Relaxed point defects in V9Cu15O32 (C2/m)

Each is one defect in a periodic cell, named by the atoms that it adds and removes. Nearby atoms may have rearranged, and its site needn't be the most stable one. Unless it was free, the lattice is the bulk crystal's, which may come from another functional.

One O vacancy (Cu15O31V9, net moment 2 μB), relaxed in r2SCAN:
55
Lattice="0 -11.3529 0 -5.652 -17.0294 0.0567 -11.1744 -34.0588 -9.3404" pbc="T T T"
O -15.384 -52.415 -9.152
O -15.409 -49.708 -9.205
O -15.364 -46.809 -9.132
O -15.344 -55.308 -9.048
V -15.355 -48.259 -8.169
V -15.352 -53.854 -8.108
O -13.871 -48.352 -7.256
O -11.344 -45.378 -7.251
Cu -12.695 -43.88 -7.155
O -11.076 -42.573 -7.242
O -11.086 -36.838 -7.2
Cu -12.646 -46.878 -7.123
O -13.922 -42.355 -7.087
Cu -12.545 -41.011 -7.022
Cu -12.596 -38.415 -7.034
O -11.23 -39.687 -6.769
O -8.37 -28.415 -6.777
V -9.777 -39.74 -5.782
V -10.625 -33.861 -5.6
O -9.345 -32.85 -5.517
Cu -8.497 -36.705 -4.886
O -10.115 -35.33 -4.901
O -9.844 -41.203 -4.824
O -9.669 -38.261 -4.838
Cu -8.457 -31.257 -4.751
Cu -11.221 -36.924 -4.66
O -6.218 -27.352 -4.55
Cu -5.785 -25.434 -4.606
O -7.154 -24.03 -4.581
O -6.948 -21.231 -4.494
O -7.029 -29.915 -4.226
V -7.06 -22.657 -3.535
V -6.874 -28.514 -3.295
O -5.587 -22.725 -2.592
O -8.498 -33.997 -2.524
O -8.393 -28.295 -2.537
Cu -4.182 -21.281 -2.458
Cu -4.161 -12.743 -2.418
Cu -4.119 -18.477 -2.306
Cu -4.151 -15.555 -2.267
O -5.588 -25.556 -2.227
O -2.757 -8.512 -2.244
O -5.544 -19.899 -2.101
O -5.558 -17.113 -2.058
O -2.765 -14.127 -2.14
V -6.99 -25.522 -1.203
V -6.976 -31.241 -1.137
O -1.333 -7.074 -0.284
O -1.328 -12.763 -0.155
O -1.35 -9.931 -0.206
O -1.337 -4.294 -0.229
V -5.649 -28.371 0.031
Cu -5.566 -22.688 0.026
Cu -2.726 -17.025 0.012
Cu -2.803 -11.335 0.012
